Relaxed surfaces of NaAs2GaGe (R3m)

Miller indices refer to the conventional cell with roughly a = 3.9 Å, c = 25.0 Å. A slab's termination, or an adsorbate's site, needn't be the most stable one. Unless it was free, the lattice is the bulk crystal's, which may come from another functional.

A (0001) slab (8 As, 4 Ga, 4 Ge and 4 Na atoms), relaxed in r2SCAN+rVV10 with the first 10 atoms held:
20
Lattice="3.8773 0 0 0 6.7158 0 0 0 32.3408" pbc="T T F"
Ge 1.939 1.119 12.796
Ge 0 4.477 12.796
As 0 0 13.934
As 1.939 3.358 13.934
Na 0 2.239 16.17
Na 1.939 5.596 16.17
As 1.939 1.119 18.171
As 0 4.477 18.171
Ga 0 0 19.091
Ga 1.939 3.358 19.091
Na 0 6.662 7.716
As 0 2.237 9.375
As 1.939 5.593 9.466
Ga 1.939 1.153 10.333
Ga 0 4.435 10.309
Ge 0 6.684 21.55
Ge 1.939 3.383 21.581
As 0 2.226 22.665
As 1.939 5.6 22.723
Na 1.939 1.151 24.513

A (0001) slab (12 As, 6 Ga, 6 Ge and 6 Na atoms), relaxed in r2SCAN+rVV10 with the first 15 atoms held:
30
Lattice="6.7158 0 0 3.3579 5.816 0 0 0 32.3408" pbc="T T F"
Ge 4.477 0 12.796
Ge 1.119 1.939 12.796
Ge 4.477 3.877 12.796
As 0 0 13.934
As 3.358 1.939 13.934
As 6.716 3.877 13.934
Na 2.239 0 16.17
Na 5.596 1.939 16.17
Na 2.239 3.877 16.17
As 4.477 0 18.171
As 1.119 1.939 18.171
As 4.477 3.877 18.171
Ga 0 0 19.091
Ga 3.358 1.939 19.091
Ga 6.716 3.877 19.091
Na 0 0 7.696
Na 3.358 1.938 7.696
As 5.612 1.966 9.409
As 8.923 3.877 9.408
As 5.612 5.789 9.408
Ga 4.491 0.025 10.335
Ga 1.134 1.913 10.335
Ga 4.448 3.878 10.335
Ge 6.697 0 21.549
Ge 3.368 1.922 21.549
Ge 6.725 3.894 21.549
As 2.219 0 22.672
As 5.606 1.956 22.672
As 2.248 3.861 22.672
Na 4.478 0.001 24.47
